Relaxed structures: Rh(111) on PbF2(111) (fluorite structure)

The metal film is strained to fit the substrate, and the learned potential PET-MAD placed it. DFT then relaxed the substrate's upper half and the film's two nearest planes, with the rest of the film rigid.

The substrate's slab alone (18 F and 9 Pb atoms), relaxed in r2SCAN+rVV10:
27
Lattice="-6.248 3.6073 0 -6.248 -3.6073 0 0 0 27.9096" pbc="T T F"
F -6.25 -1.204 5.5
F -2.084 -1.204 5.5
F -4.167 2.404 5.5
Pb -4.17 -2.408 6.155
Pb -6.252 1.2 6.155
Pb -2.087 1.2 6.155
F -8.332 -0.001 7.05
F -4.167 -0.001 7.05
F -0.001 -0.001 7.05
F -4.167 -2.406 8.611
F -6.25 1.201 8.611
F -2.085 1.201 8.611
Pb -8.331 0 9.525
Pb -4.165 0 9.525
Pb 0 0 9.525
F -6.25 -1.204 10.438
F -2.085 -1.204 10.438
F -4.167 2.403 10.438
F -8.334 -0.003 11.998
F -4.168 -0.003 11.998
F -6.251 3.604 11.998
Pb -6.252 -1.204 12.892
Pb -2.087 -1.204 12.892
Pb -4.169 2.403 12.892
F -10.417 1.199 13.55
F -6.252 1.199 13.55
F -2.086 1.199 13.55

The strained film alone (28 Rh atoms), relaxed in r2SCAN+rVV10:
28
Lattice="-6.248 3.6073 0 -6.248 -3.6073 0 0 0 27.9096" pbc="T T F"
Rh -5.06 -2.122 15.828
Rh -7.737 -1.606 15.828
Rh -10.415 -1.091 15.828
Rh -3.274 -0.06 15.828
Rh -5.952 0.455 15.828
Rh -8.63 0.971 15.828
Rh -6.845 3.032 15.828
Rh -3.571 -1.607 17.96
Rh -6.249 -1.091 17.96
Rh -8.927 -0.576 17.96
Rh -11.605 -0.061 17.96
Rh -1.786 0.455 17.96
Rh -4.464 0.97 17.96
Rh -7.142 1.485 17.96
Rh -6.549 -2.64 20.079
Rh -2.086 -1.094 20.079
Rh -4.764 -0.578 20.079
Rh -7.442 -0.063 20.079
Rh -10.119 0.452 20.079
Rh -2.979 1.483 20.079
Rh -5.656 1.998 20.079
Rh -5.061 -2.124 22.267
Rh -7.739 -1.609 22.267
Rh -10.417 -1.094 22.267
Rh -3.276 -0.063 22.267
Rh -5.954 0.452 22.267
Rh -8.632 0.968 22.267
Rh -6.846 3.029 22.267
